Relaxed structures: In0.5Al0.125Ga0.375As0.125Sb0.875/In0.875Al0.125As0.125Sb0.875 on In0.5Al0.125Ga0.375As0.125Sb0.875(001)

Each layer is strained to the substrate's lattice, and an alloy is one quasirandom cell.

Bulk In0.5Al0.125Ga0.375As0.125Sb0.875, strained in its (001) plane (2 Al, 2 As, 6 Ga, 8 In and 14 Sb atoms), relaxed in r2SCAN+rVV10:
32
Lattice="8.8643 0 0 0 8.8643 0 0 0 12.5319" pbc="T T T"
In 4.459 4.454 0.736
In 8.841 4.475 0.707
Ga 4.468 8.849 0.742
In 8.829 8.835 0.73
Sb 2.307 0.019 2.258
Sb 2.199 4.4 2.372
Sb 6.557 8.785 2.368
Sb 6.67 4.5 2.488
In 2.257 6.677 3.956
Al 6.621 6.693 3.992
In 2.155 2.169 4.052
In 6.712 2.156 4.085
Sb 8.799 6.764 5.514
As 0.023 2.076 5.631
Sb 4.512 6.663 5.621
Sb 4.413 2.207 5.719
In 8.842 4.361 7.019
Ga 0.061 0.043 7.096
Ga 4.458 4.463 7.11
Al 4.335 8.837 7.187
As 2.191 8.784 8.495
Sb 6.658 0.02 8.583
Sb 2.299 4.527 8.598
Sb 6.567 4.421 8.688
Ga 2.232 6.785 10.021
In 2.248 2.097 10.052
Ga 6.616 2.181 10.132
Ga 6.632 6.691 10.102
Sb 0.016 6.673 11.507
Sb 8.78 2.211 11.613
Sb 4.419 6.767 11.615
Sb 4.517 2.11 11.72

Bulk In0.875Al0.125As0.125Sb0.875, strained in its (001) plane (2 Al, 2 As, 14 In and 14 Sb atoms), relaxed in r2SCAN+rVV10:
32
Lattice="8.8643 0 0 0 8.8643 0 0 0 13.1711" pbc="T T T"
In 0.108 0.104 0.85
In 0.03 4.33 0.757
In 4.41 4.424 0.848
In 4.316 0.026 0.943
Sb 6.665 0.016 2.444
As 2.192 0.109 2.532
Sb 2.206 4.333 2.547
Sb 6.665 4.418 2.461
Al 2.231 2.097 4.036
In 2.221 6.755 4.032
In 6.626 2.203 4.147
In 6.637 6.661 4.119
Sb 0.11 2.193 5.648
Sb 4.317 2.111 5.728
Sb 0.019 6.658 5.737
Sb 4.409 6.741 5.819
In 0.009 0.02 7.391
Al 4.417 0.033 7.4
In 0.028 4.403 7.36
In 4.407 4.391 7.381
Sb 2.289 0.029 8.998
Sb 6.574 0.037 8.98
Sb 2.202 4.406 9.083
Sb 6.666 4.399 9.061
In 2.228 6.673 10.675
In 6.638 6.685 10.697
In 2.137 2.194 10.771
In 6.736 2.181 10.789
As 0.021 2.182 12.362
Sb 4.422 2.196 12.373
Sb 0.026 6.681 12.374
Sb 4.408 6.682 12.398

A superlattice of the two layers (6 Al, 6 As, 7 Ga, 35 In and 42 Sb atoms), relaxed in r2SCAN:
96
Lattice="8.8643 0 0 0 8.8643 0 0 0 38.5544" pbc="T T T"
Ga 4.431 0.02 0.734
In 0.006 4.408 0.746
In 8.856 0.006 0.771
In 4.42 4.393 0.774
Sb 2.315 0.013 2.307
Sb 6.542 8.821 2.345
Sb 2.195 4.381 2.439
Sb 6.663 4.453 2.478
Al 6.616 6.69 3.938
In 2.258 6.67 3.987
In 6.706 2.144 4.11
In 2.158 2.151 4.096
Sb 8.776 6.762 5.496
As 0.015 2.072 5.646
Sb 4.533 6.661 5.608
Sb 4.418 2.204 5.74
In 8.836 4.367 7.013
Ga 0.052 0.035 7.088
Ga 4.463 4.468 7.104
Al 4.34 8.828 7.178
As 2.191 8.782 8.473
Sb 6.654 0.013 8.569
Sb 2.3 4.527 8.579
Sb 6.565 4.423 8.679
In 2.249 2.095 10.034
Ga 2.236 6.788 9.988
Ga 6.615 2.177 10.102
Ga 6.631 6.693 10.082
Sb 0.019 6.68 11.461
Sb 8.775 2.213 11.579
Sb 4.42 6.776 11.584
Sb 4.524 2.102 11.696
In 4.466 4.463 13.214
In 8.834 4.489 13.183
In 8.822 8.834 13.214
Ga 4.477 8.844 13.258
Sb 2.29 0.021 14.741
Sb 2.2 4.412 14.822
Sb 6.581 8.771 14.884
Sb 6.668 4.533 14.962
In 2.233 6.671 16.419
In 2.139 2.192 16.498
In 6.735 2.187 16.531
Al 6.642 6.685 16.529
As 0.026 2.189 18.085
Sb 4.417 2.207 18.1
Sb 4.476 6.688 18.074
Sb 8.831 6.691 18.051
In 0.024 4.349 19.62
In 0.098 0.098 19.717
In 4.415 4.447 19.718
In 4.327 0.02 19.807
Sb 6.666 0.018 21.315
Sb 6.667 4.419 21.326
As 2.195 0.097 21.378
Sb 2.204 4.348 21.397
Al 2.232 2.096 22.863
In 2.22 6.757 22.89
In 6.627 2.208 23.006
In 6.637 6.66 22.975
Sb 0.119 2.194 24.482
Sb 4.31 2.112 24.561
Sb 0.018 6.66 24.586
Sb 4.409 6.741 24.664
In 0.011 0.026 26.224
Al 4.418 0.036 26.228
In 0.032 4.399 26.192
In 4.407 4.388 26.212
Sb 2.292 0.031 27.819
Sb 6.572 0.041 27.802
Sb 2.204 4.406 27.909
Sb 6.667 4.399 27.883
In 2.231 6.675 29.487
In 6.637 6.686 29.511
In 2.139 2.192 29.585
In 6.74 2.183 29.603
As 0.024 2.18 31.167
Sb 4.424 2.195 31.176
Sb 0.029 6.68 31.178
Sb 4.406 6.683 31.206
In 0.036 4.328 32.723
In 0.108 0.101 32.817
In 4.406 4.422 32.815
In 4.315 0.03 32.913
Sb 6.666 0.013 34.401
Sb 6.667 4.412 34.41
As 2.191 0.11 34.497
Sb 2.207 4.322 34.514
Al 2.229 2.09 36.007
In 2.218 6.749 35.979
In 6.631 2.202 36.093
In 6.636 6.654 36.059
Sb 0.099 2.191 37.605
Sb 4.335 2.115 37.675
Sb 0.015 6.653 37.672
Sb 4.409 6.728 37.747
